Relaxed structures from a DFT study of an adlayer of C2H5 on Al/Sc-terminated Al3Sc(111)

They can include metastable forms and reference structures, such as a clean host or a free molecule. Learned potentials proposed many of the starting structures, and made any amorphous part.

A slab (Al48C20H50Sc16), relaxed in rev-vdW-DF2 with the first 32 atoms held:
134
Lattice="11.5808 0 0 -5.7904 10.0292 0 0 0 25" pbc="T T F"
Sc 0 0 6
Al 2.895 0 6
Sc 5.79 0 6
Al 8.686 0 6
Al -1.448 2.507 6
Al 1.448 2.507 6
Al 4.343 2.507 6
Al 7.238 2.507 6
Sc -2.895 5.015 6
Al 0 5.015 6
Sc 2.895 5.015 6
Al 5.79 5.015 6
Al -4.343 7.522 6
Al -1.448 7.522 6
Al 1.448 7.522 6
Al 4.343 7.522 6
Al 1.448 0.836 8.364
Al 4.343 0.836 8.364
Al 7.238 0.836 8.364
Al 10.133 0.836 8.364
Sc 0 3.343 8.364
Al 2.895 3.343 8.364
Sc 5.79 3.343 8.364
Al 8.686 3.343 8.364
Al -1.448 5.85 8.364
Al 1.448 5.85 8.364
Al 4.343 5.85 8.364
Al 7.238 5.85 8.364
Sc -2.895 8.358 8.364
Al 0 8.358 8.364
Sc 2.895 8.358 8.364
Al 5.79 8.358 8.364
Al -1.498 4.21 10.616
Al 0.038 1.62 10.679
Al 5.804 1.674 10.709
Al 4.326 4.177 10.749
Al 7.219 4.186 10.698
Al 2.875 6.669 10.732
Sc 5.745 6.724 10.71
Al -1.438 9.205 10.719
Sc 2.934 1.684 10.787
Sc 8.65 1.694 10.757
Al 1.437 4.186 10.755
Al -2.893 6.687 10.759
Sc -0.011 6.682 10.838
Al -4.365 9.176 10.755
Al 1.421 9.197 10.807
Al 4.307 9.235 10.77
Al -1.331 2.607 12.747
Al 5.879 5.002 12.87
Al -2.77 9.98 12.971
Al 1.383 2.367 13.055
Al 0.087 4.86 13.135
Sc 8.679 4.928 13.089
Al -1.573 7.4 13.132
Al 4.145 7.479 13.077
Al 7.215 7.528 13.072
Sc 5.731 0.038 13.165
Sc 11.551 0.032 13.168
Al 8.695 0.166 13.236
Sc 2.859 4.998 13.156
Al 1.444 7.691 13.19
Al 7.15 2.579 13.284
Al 4.461 2.668 13.259
H 9.276 3.706 14.848
H 4.126 5.304 14.826
H 5.499 6.282 14.827
H 5.545 8.345 14.825
H -0.631 1.624 14.893
C 8.261 3.254 14.945
H -1.648 5.384 14.918
C 4.395 6.377 14.893
C 6.644 8.375 14.898
H -4.655 9.448 14.897
C 0.46 1.792 14.998
H 0.46 2.893 14.999
C 3.502 3.192 15.049
H 2.572 3.792 14.964
C 0.905 5.333 15.033
H -3.186 6.274 14.975
C -2.079 6.406 15.007
H 0.964 9.688 15.029
C -2.138 9.945 14.999
H 2.668 0.415 15.077
H 8.562 2.209 15.088
H 1.926 5.781 15.064
H 0.299 6.248 15.057
H -0.324 8.451 15.054
C 0.77 8.583 15.057
H 3.056 2.206 15.217
H -2.374 8.899 15.222
C 3.604 9.939 15.195
H 3.218 8.915 15.254
H 4.692 9.786 15.265
H 5.274 1.2 15.824
C 4.503 0.478 16.144
H 5.072 4.292 16.146
H 7.125 4.727 16.11
C 7.622 3.753 16.239
C 4.219 3.635 16.338
C 4.067 6.758 16.346
C 6.947 7.916 16.33
C 0.853 1.355 16.422
C 0.691 4.608 16.371
H 6.96 6.822 16.432
C 9.036 0.637 16.503
H 1.392 3.782 16.528
H -0.327 4.196 16.461
C -1.741 6.781 16.462
H 4.173 7.831 16.541
C 1.203 8.197 16.479
H 0.666 0.292 16.615
H 7.961 0.867 16.588
H 9.583 1.582 16.626
H 6.86 3.046 16.595
H 3.049 6.47 16.623
H 1.908 1.55 16.664
H -0.716 6.519 16.718
H 1.149 7.121 16.652
H -1.849 7.848 16.685
H -3.67 8.296 16.679
H 2.218 8.505 16.719
H -0.775 9.708 16.682
H 3.872 0.984 16.892
H 4.608 2.785 16.904
H 8.367 3.865 17.048
H 3.536 4.175 17.012
H 4.742 6.24 17.045
H 6.19 8.291 17.038
H 0.26 1.914 17.167
H 0.836 5.288 17.23
H -2.393 6.235 17.164
H 0.554 8.666 17.238
H 9.305 0.013 17.377

A slab (Al48C20H50Sc16), relaxed in rev-vdW-DF2 with the first 32 atoms held:
134
Lattice="11.5808 0 0 -5.7904 10.0292 0 0 0 25" pbc="T T F"
Sc 0 0 6
Al 2.895 0 6
Sc 5.79 0 6
Al 8.686 0 6
Al -1.448 2.507 6
Al 1.448 2.507 6
Al 4.343 2.507 6
Al 7.238 2.507 6
Sc -2.895 5.015 6
Al 0 5.015 6
Sc 2.895 5.015 6
Al 5.79 5.015 6
Al -4.343 7.522 6
Al -1.448 7.522 6
Al 1.448 7.522 6
Al 4.343 7.522 6
Al 1.448 0.836 8.364
Al 4.343 0.836 8.364
Al 7.238 0.836 8.364
Al 10.133 0.836 8.364
Sc 0 3.343 8.364
Al 2.895 3.343 8.364
Sc 5.79 3.343 8.364
Al 8.686 3.343 8.364
Al -1.448 5.85 8.364
Al 1.448 5.85 8.364
Al 4.343 5.85 8.364
Al 7.238 5.85 8.364
Sc -2.895 8.358 8.364
Al 0 8.358 8.364
Sc 2.895 8.358 8.364
Al 5.79 8.358 8.364
Al -1.491 4.206 10.618
Al 0.047 1.619 10.691
Al 5.809 1.679 10.709
Al 7.231 4.187 10.694
Al -2.898 6.684 10.739
Al 2.88 6.655 10.698
Sc 5.75 6.723 10.71
Al -1.449 9.198 10.727
Al 4.311 9.242 10.743
Sc 2.937 1.666 10.82
Sc 8.656 1.695 10.757
Al 1.437 4.178 10.796
Al 4.325 4.181 10.757
Sc -0.004 6.671 10.823
Al -4.362 9.177 10.761
Al 1.425 9.193 10.793
Al -1.337 2.613 12.761
Al 5.914 4.997 12.874
Al 4.153 7.481 13.001
Sc 5.75 0.045 13.125
Al 1.394 2.365 13.117
Sc 8.686 4.963 13.086
Al -1.573 7.347 13.062
Al 7.126 7.55 13.095
Al -2.783 9.915 13.085
Sc 11.521 0.012 13.157
Al 8.702 0.149 13.193
Al 4.453 2.709 13.185
Al 0.068 4.866 13.185
Sc 2.882 5.084 13.173
Al 1.426 7.694 13.17
Al 7.182 2.573 13.386
H 4.98 5.415 14.809
H 5.19 7.092 14.831
H 4.81 0.921 14.93
H -0.523 1.378 14.909
H 9.216 3.938 14.899
H -3.381 6.098 14.87
C 4.376 6.345 14.896
C 3.872 0.314 15.009
C 0.491 1.815 15.036
C 8.379 3.203 15.008
C 3.583 3.352 14.99
C 0.909 5.351 15.048
H 1.844 5.959 14.988
C -2.327 6.475 14.988
C -4.587 8.497 14.984
H -0.358 8.585 14.951
C 0.743 8.648 15
H -3.543 8.817 15.039
H -5.061 9.497 15.045
H 0.994 9.748 14.967
H 3.13 1.111 15.097
H 8.957 2.266 15.051
H 0.21 2.88 15.056
H 3.169 4.373 15.089
H 0.167 6.16 15.114
H -2.54 7.536 15.149
H 3.157 8.756 15.131
H 4.749 9.342 15.121
C 3.704 9.708 15.09
H 2.693 2.74 15.171
C 4.487 3.253 16.222
H 5.291 3.994 16.179
H 4.963 2.269 16.312
H 6.7 6.722 16.283
C 6.685 7.82 16.337
C 9.246 0.414 16.417
C 7.769 3.44 16.392
H 7.246 4.407 16.447
C 0.925 4.625 16.401
H -1.574 4.942 16.393
C -1.85 5.997 16.364
C 3.888 6.416 16.353
C 1.087 8.267 16.446
H -1.563 8.626 16.421
C -1.893 9.67 16.397
H 8.19 0.695 16.532
H 9.838 1.331 16.526
C 0.965 1.445 16.456
H 1.787 3.962 16.518
H 7.047 2.655 16.649
H 0.034 4.011 16.567
H 2.959 5.878 16.557
H 0.896 0.372 16.667
H 1.999 1.747 16.673
H -0.993 6.573 16.733
H 0.79 7.244 16.687
H 3.733 7.453 16.668
H 5.702 8.111 16.729
H 2.149 8.345 16.669
H -2.884 9.702 16.863
H 4.648 5.998 17.034
H 4.57 0.194 17.076
H -2.657 6.141 17.105
H -4.154 8.113 17.097
H 0.335 1.946 17.212
H 3.925 3.433 17.158
H 8.54 3.442 17.182
H 0.961 5.343 17.24
H 0.569 8.934 17.155
H 3.719 9.8 17.278

A slab (Al48C20H50Sc16), relaxed in rev-vdW-DF2 with the first 32 atoms held:
134
Lattice="11.5808 0 0 -5.7904 10.0292 0 0 0 25" pbc="T T F"
Sc 0 0 6
Al 2.895 0 6
Sc 5.79 0 6
Al 8.686 0 6
Al -1.448 2.507 6
Al 1.448 2.507 6
Al 4.343 2.507 6
Al 7.238 2.507 6
Sc -2.895 5.015 6
Al 0 5.015 6
Sc 2.895 5.015 6
Al 5.79 5.015 6
Al -4.343 7.522 6
Al -1.448 7.522 6
Al 1.448 7.522 6
Al 4.343 7.522 6
Al 1.448 0.836 8.364
Al 4.343 0.836 8.364
Al 7.238 0.836 8.364
Al 10.133 0.836 8.364
Sc 0 3.343 8.364
Al 2.895 3.343 8.364
Sc 5.79 3.343 8.364
Al 8.686 3.343 8.364
Al -1.448 5.85 8.364
Al 1.448 5.85 8.364
Al 4.343 5.85 8.364
Al 7.238 5.85 8.364
Sc -2.895 8.358 8.364
Al 0 8.358 8.364
Sc 2.895 8.358 8.364
Al 5.79 8.358 8.364
Al -1.49 4.203 10.609
Al 0.042 1.621 10.688
Al 5.808 1.677 10.719
Al 7.22 4.185 10.69
Al -2.894 6.689 10.73
Al 2.877 6.67 10.734
Sc 5.746 6.726 10.712
Al -1.436 9.206 10.716
Sc 2.935 1.685 10.798
Sc 8.653 1.693 10.759
Al 1.431 4.183 10.773
Al 4.324 4.182 10.753
Sc -0.005 6.672 10.828
Al -4.362 9.181 10.754
Al 1.42 9.197 10.819
Al 4.306 9.239 10.772
Al -1.331 2.609 12.759
Al 5.89 4.998 12.871
Sc 8.687 4.948 13.036
Al -2.763 9.971 12.99
Al 1.393 2.378 13.09
Al -1.567 7.348 13.062
Al 4.133 7.504 13.079
Al 7.183 7.54 13.068
Sc 5.726 0.04 13.177
Sc 11.555 0.041 13.172
Al 4.48 2.673 13.244
Al 0.067 4.869 13.195
Sc 2.853 5.012 13.16
Al 1.42 7.683 13.201
Al 8.687 0.176 13.256
Al 7.184 2.585 13.346
H 4.115 5.358 14.819
H -3.337 5.979 14.833
H 5.493 6.326 14.826
H -0.578 1.533 14.911
H 9.256 3.969 14.86
C 4.39 6.427 14.894
C -2.366 6.54 14.931
H 5.542 8.408 14.85
C 6.642 8.416 14.917
H -4.633 9.482 14.917
C 3.658 0.008 15.028
C 0.488 1.818 15.028
H 0.37 2.913 15.043
C 3.58 3.235 15.036
C 8.358 3.306 14.965
H 2.665 3.861 14.974
H 1.898 5.899 15.046
H 0.92 9.659 15.039
H 2.7 0.556 15.09
H 8.866 2.337 15.078
C 0.945 5.319 15.08
H 0.224 6.147 15.133
H -2.796 7.536 15.057
H -0.383 8.441 15.053
C 0.714 8.556 15.065
C 3.558 9.928 15.221
H 3.102 2.275 15.256
H 3.167 8.904 15.259
H -2.411 9.021 15.316
H 4.643 9.773 15.319
H 5.358 1.196 15.851
H 5.204 4.346 16.025
C 4.535 0.536 16.172
C 4.371 3.685 16.275
C 7.688 3.654 16.293
H 7.195 4.637 16.258
C -1.812 6.176 16.31
C 0.916 1.401 16.448
C 0.907 4.595 16.438
H -1.445 5.15 16.363
C 4.06 6.791 16.35
H 6.878 6.845 16.443
C 6.937 7.939 16.35
C 8.946 0.619 16.516
H 7.88 0.89 16.543
C 1.132 8.174 16.493
H 0.882 0.321 16.619
H 6.921 2.916 16.555
H 1.737 3.898 16.577
H -0.011 4.015 16.588
H 3.04 6.501 16.621
H -1.001 6.844 16.623
H 4.171 7.861 16.561
H 9.524 1.54 16.681
H 1.928 1.738 16.712
H 0.977 7.115 16.703
H -3.649 8.248 16.7
H 2.175 8.394 16.708
H -0.813 9.735 16.726
H 4.801 2.84 16.814
H 3.93 1.093 16.903
H 3.731 4.221 16.994
H 4.731 6.261 17.044
H 8.413 3.681 17.125
H -2.603 6.268 17.073
H 6.211 8.36 17.066
H 0.24 1.855 17.194
H 0.545 8.731 17.244
H 0.96 5.313 17.276
H 3.353 10.005 17.394

A slab (Al48C20H50Sc16), relaxed in rev-vdW-DF2 with the first 32 atoms held:
134
Lattice="11.5808 0 0 -5.7904 10.0292 0 0 0 25" pbc="T T F"
Sc 0 0 6
Al 2.895 0 6
Sc 5.79 0 6
Al 8.686 0 6
Al -1.448 2.507 6
Al 1.448 2.507 6
Al 4.343 2.507 6
Al 7.238 2.507 6
Sc -2.895 5.015 6
Al 0 5.015 6
Sc 2.895 5.015 6
Al 5.79 5.015 6
Al -4.343 7.522 6
Al -1.448 7.522 6
Al 1.448 7.522 6
Al 4.343 7.522 6
Al 1.448 0.836 8.364
Al 4.343 0.836 8.364
Al 7.238 0.836 8.364
Al 10.133 0.836 8.364
Sc 0 3.343 8.364
Al 2.895 3.343 8.364
Sc 5.79 3.343 8.364
Al 8.686 3.343 8.364
Al -1.448 5.85 8.364
Al 1.448 5.85 8.364
Al 4.343 5.85 8.364
Al 7.238 5.85 8.364
Sc -2.895 8.358 8.364
Al 0 8.358 8.364
Sc 2.895 8.358 8.364
Al 5.79 8.358 8.364
Al -1.492 4.204 10.611
Al 0.042 1.621 10.692
Al 5.806 1.677 10.703
Al 4.317 4.187 10.747
Al 7.224 4.182 10.688
Al -2.895 6.686 10.733
Al 2.885 6.677 10.72
Sc 5.748 6.726 10.714
Al -1.448 9.197 10.726
Sc 2.936 1.663 10.814
Sc 8.652 1.69 10.768
Al 1.435 4.184 10.777
Sc -0.002 6.674 10.821
Al -4.364 9.176 10.763
Al 1.426 9.199 10.798
Al 4.319 9.245 10.761
Al -1.336 2.618 12.762
Al 5.901 4.995 12.861
Sc 8.683 4.958 13.05
Sc 5.74 0.056 13.123
Al 1.387 2.386 13.075
Al -1.56 7.349 13.062
Al 4.136 7.526 13.069
Al 7.177 7.531 13.085
Al -2.792 9.873 13.069
Sc -0.016 0.045 13.189
Al 4.433 2.708 13.184
Al 0.067 4.872 13.184
Sc 2.865 5.072 13.151
Al 1.425 7.716 13.175
Al 8.702 0.18 13.278
Al 7.164 2.592 13.36
H 4.456 5.264 14.706
H -3.363 6.118 14.825
H 5.483 6.568 14.804
H 4.731 0.903 14.91
H -0.622 1.589 14.893
H 9.211 3.982 14.862
C 4.403 6.362 14.862
C -2.344 6.58 14.947
H 5.615 8.593 14.874
C 3.813 0.267 14.991
C 0.454 1.829 15.018
H 0.381 2.929 15.032
C 3.495 3.292 14.983
C 8.328 3.302 14.979
H 1.859 5.968 14.986
C 6.701 8.399 14.963
H -0.382 8.588 14.963
C 0.719 8.661 15.005
H -4.391 9.391 15.023
H 0.957 9.764 14.979
H 3.051 1.046 15.063
H 8.858 2.347 15.099
H 2.656 2.607 15.144
H 2.968 4.258 15.084
C 0.923 5.362 15.053
H 0.187 6.177 15.108
H -2.653 7.623 15.104
H 3.22 8.878 15.298
C 3.561 9.92 15.252
H 4.652 9.821 15.351
C 4.387 3.239 16.226
H 5.14 4.032 16.203
H 4.925 2.285 16.306
C 7.663 3.651 16.31
H 7.118 4.606 16.255
H -1.512 5.035 16.269
C -1.825 6.08 16.297
C 3.971 6.579 16.318
C 0.853 1.397 16.441
C 0.931 4.652 16.418
H 6.628 6.694 16.369
C 6.837 7.772 16.364
C 1.075 8.274 16.447
H -1.577 8.626 16.441
C -1.944 9.655 16.389
C 8.924 0.607 16.542
H 2.935 6.287 16.513
H 0.692 0.328 16.623
H 7.857 0.878 16.551
H 6.948 2.877 16.609
H 0.033 4.049 16.589
H 1.784 3.981 16.553
H 4.078 7.629 16.62
H 9.497 1.529 16.717
H 1.901 1.616 16.689
H -0.981 6.667 16.672
H 0.751 7.26 16.692
H 2.142 8.318 16.657
H -3.742 7.899 16.777
H -2.941 9.669 16.841
H 4.599 5.989 17.008
H 4.491 0.218 17.062
H 8.4 3.741 17.127
H -2.618 6.155 17.06
H 6.137 8.238 17.08
H 0.242 1.935 17.187
H 3.804 3.367 17.158
H 0.974 5.382 17.247
H 0.582 8.953 17.161
H 3.314 9.992 17.422

A slab (Al48C24H60Sc16), relaxed in rev-vdW-DF2 with the first 32 atoms held:
148
Lattice="11.5808 0 0 -5.7904 10.0292 0 0 0 25" pbc="T T F"
Sc 0 0 6
Al 2.895 0 6
Sc 5.79 0 6
Al 8.686 0 6
Al -1.448 2.507 6
Al 1.448 2.507 6
Al 4.343 2.507 6
Al 7.238 2.507 6
Sc -2.895 5.015 6
Al 0 5.015 6
Sc 2.895 5.015 6
Al 5.79 5.015 6
Al -4.343 7.522 6
Al -1.448 7.522 6
Al 1.448 7.522 6
Al 4.343 7.522 6
Al 1.448 0.836 8.364
Al 4.343 0.836 8.364
Al 7.238 0.836 8.364
Al 10.133 0.836 8.364
Sc 0 3.343 8.364
Al 2.895 3.343 8.364
Sc 5.79 3.343 8.364
Al 8.686 3.343 8.364
Al -1.448 5.85 8.364
Al 1.448 5.85 8.364
Al 4.343 5.85 8.364
Al 7.238 5.85 8.364
Sc -2.895 8.358 8.364
Al 0 8.358 8.364
Sc 2.895 8.358 8.364
Al 5.79 8.358 8.364
Al -0.013 1.652 10.735
Al 5.778 1.652 10.735
Al 1.461 4.164 10.732
Al 7.252 4.164 10.732
Al -2.914 6.643 10.682
Al 2.876 6.643 10.682
Al -4.354 9.225 10.721
Al -1.425 9.193 10.695
Al 1.436 9.225 10.721
Al 4.365 9.192 10.695
Sc 2.9 1.664 10.776
Sc 8.691 1.664 10.776
Al -1.458 4.203 10.752
Al 4.332 4.203 10.752
Sc 0.002 6.681 10.755
Sc 5.792 6.681 10.755
Al -1.435 7.668 12.947
Al 4.356 7.668 12.948
Al -1.302 2.465 13.03
Al 4.489 2.465 13.031
Al 1.511 2.634 13.039
Al 7.301 2.634 13.039
Al -4.2 7.472 12.957
Al 1.59 7.472 12.957
Al -0.148 5.026 13.094
Al 5.642 5.027 13.094
Sc 2.832 5.071 13.148
Sc 8.622 5.07 13.148
Al -3.047 9.975 13.085
Sc -0.064 10.009 13.131
Al 2.743 9.975 13.085
Sc 5.726 10.009 13.131
H 4.504 0.476 14.905
H 10.294 0.476 14.905
H 1.66 4.602 14.935
H 7.45 4.603 14.935
C 1.749 0.155 14.971
C 7.539 0.155 14.971
H 1.496 1.223 14.99
H 7.287 1.224 14.991
C 4.53 1.584 14.954
C 10.321 1.584 14.953
H 3.456 1.795 15.006
H 9.247 1.795 15.006
H 0.585 3.314 15.046
H 6.375 3.313 15.046
C 1.664 3.495 14.984
C 7.455 3.495 14.984
H -1.452 3.9 15.018
H 4.338 3.9 15.018
C -1.153 4.956 15.005
C 4.637 4.956 15.005
H -2.111 5.518 14.992
H 3.679 5.518 14.992
H 0.638 6.396 15.037
H 6.428 6.396 15.037
C 1.664 6.766 14.999
C 7.454 6.766 14.999
H -1.195 7.211 14.965
H 4.595 7.211 14.965
H -4.273 7.866 14.979
H 1.518 7.866 14.979
C -1.171 8.318 15.007
C 4.619 8.318 15.008
H -5.027 9.668 14.983
H 0.763 9.669 14.983
H -2.231 8.584 15.054
H 3.56 8.584 15.054
C -0.666 1.928 16.327
C 5.125 1.928 16.327
C 2.241 3.145 16.366
C 8.032 3.145 16.366
C -0.636 5.261 16.425
C 5.154 5.262 16.425
C -3.512 6.5 16.381
C 2.278 6.5 16.381
C -0.6 8.623 16.401
C 5.191 8.623 16.401
C -3.518 9.852 16.381
C 2.272 9.852 16.381
H 0.336 1.522 16.465
H 6.126 1.521 16.465
H -0.596 2.995 16.53
H 5.195 2.995 16.53
H 3.236 3.558 16.526
H 9.026 3.559 16.526
H -2.532 6.96 16.511
H 3.258 6.96 16.511
H 3.251 0.261 16.57
H 9.042 0.261 16.57
H 2.316 2.077 16.564
H 8.107 2.077 16.564
H 0.336 4.806 16.615
H 6.126 4.806 16.615
H 2.396 5.437 16.596
H 8.186 5.437 16.596
H -0.528 6.327 16.632
H 5.262 6.327 16.633
H 0.384 8.183 16.564
H 6.174 8.183 16.564
H -3.425 8.783 16.57
H 2.366 8.783 16.57
H -0.508 9.69 16.604
H 5.282 9.69 16.604
H 4.502 1.52 17.144
H 10.292 1.52 17.144
H 1.589 0.204 17.16
H 7.379 0.204 17.16
H 1.6 3.546 17.172
H 7.39 3.546 17.172
H -1.331 4.878 17.192
H 4.459 4.878 17.192
H 1.63 6.891 17.188
H 7.421 6.891 17.188
H -1.261 8.226 17.194
H 4.529 8.227 17.194

A slab (Al48C24H60Sc16), relaxed in rev-vdW-DF2 with the first 32 atoms held:
148
Lattice="11.5808 0 0 -5.7904 10.0292 0 0 0 25" pbc="T T F"
Sc 0 0 6
Al 2.895 0 6
Sc 5.79 0 6
Al 8.686 0 6
Al -1.448 2.507 6
Al 1.448 2.507 6
Al 4.343 2.507 6
Al 7.238 2.507 6
Sc -2.895 5.015 6
Al 0 5.015 6
Sc 2.895 5.015 6
Al 5.79 5.015 6
Al -4.343 7.522 6
Al -1.448 7.522 6
Al 1.448 7.522 6
Al 4.343 7.522 6
Al 1.448 0.836 8.364
Al 4.343 0.836 8.364
Al 7.238 0.836 8.364
Al 10.133 0.836 8.364
Sc 0 3.343 8.364
Al 2.895 3.343 8.364
Sc 5.79 3.343 8.364
Al 8.686 3.343 8.364
Al -1.448 5.85 8.364
Al 1.448 5.85 8.364
Al 4.343 5.85 8.364
Al 7.238 5.85 8.364
Sc -2.895 8.358 8.364
Al 0 8.358 8.364
Sc 2.895 8.358 8.364
Al 5.79 8.358 8.364
Al -0.015 1.649 10.735
Al 5.775 1.649 10.735
Al 1.459 4.162 10.731
Al 7.249 4.162 10.731
Al -2.916 6.64 10.682
Al 2.874 6.64 10.682
Al -4.356 9.223 10.721
Al -1.427 9.19 10.696
Al 1.434 9.223 10.721
Al 4.363 9.19 10.696
Sc 2.898 1.663 10.776
Sc 8.688 1.663 10.776
Al -1.459 4.2 10.752
Al 4.331 4.2 10.751
Sc 0 6.68 10.756
Sc 5.79 6.68 10.756
Al -1.436 7.663 12.95
Al 4.354 7.663 12.95
Al -1.306 2.46 13.032
Al 4.484 2.46 13.032
Al 1.506 2.628 13.04
Al 7.297 2.628 13.039
Al -4.203 7.466 12.959
Al 1.587 7.467 12.959
Al -0.152 5.021 13.095
Al 5.638 5.022 13.095
Sc 2.828 5.065 13.147
Sc 8.618 5.065 13.147
Al -3.051 9.971 13.085
Sc -0.068 10.005 13.132
Al 2.74 9.971 13.085
Sc 5.723 10.005 13.132
H 4.498 0.464 14.905
H 10.288 0.464 14.905
H 1.657 4.59 14.938
H 7.447 4.59 14.938
C 1.742 0.141 14.972
C 7.532 0.141 14.972
H 1.487 1.21 14.991
H 7.277 1.21 14.991
C 4.526 1.572 14.954
C 10.316 1.573 14.954
H 3.452 1.785 15.006
H 9.242 1.785 15.006
H 0.58 3.301 15.049
H 6.37 3.301 15.049
C 1.659 3.482 14.986
C 7.449 3.482 14.986
H -1.457 3.886 15.018
H 4.334 3.886 15.019
C -1.161 4.942 15.005
C 4.63 4.943 15.005
H -2.12 5.501 14.994
H 3.671 5.502 14.994
H 0.63 6.384 15.036
H 6.42 6.384 15.036
C 1.656 6.755 15
C 7.446 6.755 15
H -1.215 7.197 14.971
H 4.575 7.197 14.971
H -4.283 7.855 14.981
H 1.508 7.855 14.982
C -1.182 8.304 15.01
C 4.608 8.304 15.01
H -5.033 9.652 14.982
H 0.757 9.653 14.982
H -2.239 8.576 15.057
H 3.551 8.577 15.057
C -0.671 1.914 16.329
C 5.12 1.914 16.329
C 2.236 3.131 16.367
C 8.027 3.132 16.368
C -0.643 5.248 16.424
C 5.148 5.248 16.425
C -3.521 6.487 16.382
C 2.27 6.487 16.382
C -0.607 8.609 16.402
C 5.183 8.609 16.402
C -3.525 9.84 16.383
C 2.265 9.84 16.383
H 0.33 1.508 16.469
H 6.12 1.508 16.469
H -0.6 2.982 16.532
H 5.19 2.982 16.532
H 3.232 3.544 16.527
H 9.022 3.544 16.527
H -2.54 6.945 16.511
H 3.251 6.945 16.512
H 3.244 0.249 16.571
H 9.034 0.249 16.571
H 2.311 2.063 16.565
H 8.101 2.064 16.565
H 0.328 4.79 16.616
H 6.118 4.79 16.617
H 2.385 5.424 16.597
H 8.175 5.424 16.598
H -0.531 6.313 16.629
H 5.259 6.314 16.63
H 0.376 8.168 16.565
H 6.166 8.168 16.565
H -3.431 8.771 16.573
H 2.359 8.771 16.573
H -0.514 9.676 16.604
H 5.276 9.676 16.604
H 4.495 1.506 17.144
H 10.285 1.506 17.144
H 1.581 0.192 17.161
H 7.371 0.193 17.162
H 1.595 3.532 17.173
H 7.386 3.533 17.174
H -1.34 4.869 17.192
H 4.45 4.869 17.192
H 1.623 6.881 17.187
H 7.413 6.881 17.187
H -1.268 8.214 17.196
H 4.522 8.215 17.196

A slab (Al48C28H70Sc16), relaxed in rev-vdW-DF2 with the first 32 atoms held:
162
Lattice="11.5808 0 0 -5.7904 10.0292 0 0 0 25" pbc="T T F"
Sc 0 0 6
Al 2.895 0 6
Sc 5.79 0 6
Al 8.686 0 6
Al -1.448 2.507 6
Al 1.448 2.507 6
Al 4.343 2.507 6
Al 7.238 2.507 6
Sc -2.895 5.015 6
Al 0 5.015 6
Sc 2.895 5.015 6
Al 5.79 5.015 6
Al -4.343 7.522 6
Al -1.448 7.522 6
Al 1.448 7.522 6
Al 4.343 7.522 6
Al 1.448 0.836 8.364
Al 4.343 0.836 8.364
Al 7.238 0.836 8.364
Al 10.133 0.836 8.364
Sc 0 3.343 8.364
Al 2.895 3.343 8.364
Sc 5.79 3.343 8.364
Al 8.686 3.343 8.364
Al -1.448 5.85 8.364
Al 1.448 5.85 8.364
Al 4.343 5.85 8.364
Al 7.238 5.85 8.364
Sc -2.895 8.358 8.364
Al 0 8.358 8.364
Sc 2.895 8.358 8.364
Al 5.79 8.358 8.364
Al -0.013 1.691 10.699
Al 5.785 1.69 10.68
Al 1.405 4.135 10.651
Al 4.388 4.147 10.666
Al 7.275 4.214 10.719
Al -2.9 6.705 10.679
Al 2.882 6.705 10.698
Al 4.299 9.15 10.653
Al -4.298 9.163 10.666
Al -1.412 9.229 10.718
Sc 8.704 1.669 10.838
Al -1.439 4.194 10.767
Sc 0.018 6.684 10.839
Al 1.456 9.208 10.767
Sc 2.88 1.675 10.922
Sc 5.776 6.689 10.919
Sc 2.898 4.923 12.794
Sc 5.794 9.939 12.795
Al 7.313 2.761 13.013
Al -1.374 7.776 13.014
Sc 5.778 0.168 13.052
Sc -2.905 5.184 13.052
Al 4.417 2.536 13.223
Al -0.109 4.909 13.164
Al -4.269 7.55 13.222
Al 2.784 9.925 13.163
Al 2.794 0.14 13.414
Al 10.225 2.332 13.371
Al 1.334 2.592 13.371
Al 5.69 5.154 13.408
Al 1.54 7.347 13.371
Al 4.228 7.606 13.358
H 0.47 0.825 14.517
H 3.367 5.835 14.52
H 1.874 4.849 14.636
H 4.773 9.861 14.649
C 3.675 3.695 14.714
H 7.464 4.881 14.702
C -5.007 8.71 14.714
H -1.219 9.898 14.705
C 7.937 3.887 14.782
H 9.032 4.078 14.769
C -0.747 8.902 14.785
H 0.347 9.093 14.77
H 6.323 1.052 14.923
H 6.063 2.741 14.943
H -2.367 6.06 14.922
H -2.617 7.752 14.942
H 7.889 1.398 14.972
C 5.53 1.793 15.028
C 2.921 4.922 14.994
H -0.799 6.413 14.971
C -3.155 6.807 15.026
C 5.822 9.939 14.997
H 6.053 7.86 15.145
C 8.193 0.382 15.209
H 2.123 1.433 15.246
H 3.168 2.842 15.156
H 4.643 3.819 15.173
C -0.495 5.398 15.21
H 5.013 6.444 15.24
H -4.042 8.822 15.182
H 9.272 0.486 15.3
H 0.584 5.5 15.301
H 9.038 2.357 15.392
H 0.352 7.37 15.392
C 2.696 0.536 15.482
C 10.095 2.368 15.515
H 0.47 3.73 15.485
C 5.591 5.551 15.478
C 1.409 7.381 15.514
H 3.364 8.741 15.475
H 3.683 0.944 15.585
C 1.15 2.91 15.628
H -1.211 3.41 15.55
H 6.576 5.963 15.578
C 4.044 7.923 15.623
H 1.685 8.422 15.552
H 0.512 2.054 15.758
H 3.407 7.065 15.751
H -0.011 0.203 16.035
H 2.869 5.212 16.034
C 7.592 3.493 16.214
C -1.094 8.508 16.216
H 7.614 2.425 16.393
H -1.072 7.44 16.394
C 5.137 1.72 16.525
H 6.599 3.831 16.469
C -3.549 6.735 16.522
H -2.088 8.845 16.47
C 7.714 0.08 16.636
C -0.975 5.097 16.637
H -2.034 4.878 16.708
H 0.865 9.887 16.707
H 4.301 2.378 16.763
H 7.196 7.394 16.758
C 2.217 0.131 16.899
H 4.868 0.725 16.876
C 10.278 1.818 16.939
H 8.279 3.923 16.95
C 5.114 5.147 16.896
H 7.76 5.74 16.872
C 1.593 6.83 16.938
C 1.849 3.125 16.98
H 4.811 4.104 17.035
C 4.741 8.142 16.974
H -0.409 8.937 16.953
H -3.875 9.117 17.038
H 9.947 0.786 17.076
H -0.434 4.263 17.095
H 1.257 5.799 17.075
H 2.467 9.278 17.095
H 1.356 0.728 17.229
H 5.97 2.04 17.163
H 2.677 2.443 17.182
H 2.221 4.135 17.161
H 4.253 5.743 17.225
H -2.717 7.053 17.16
H 5.578 7.469 17.174
H 5.101 9.157 17.154
H 7.888 0.944 17.297
H -0.287 1.874 17.342
H -0.799 5.96 17.298
H 2.61 6.88 17.338
H 3.002 0.327 17.649
H 9.662 2.42 17.636
H 5.899 5.343 17.646
H 0.982 7.433 17.638
H 1.129 2.948 17.802
H 4.024 7.954 17.796
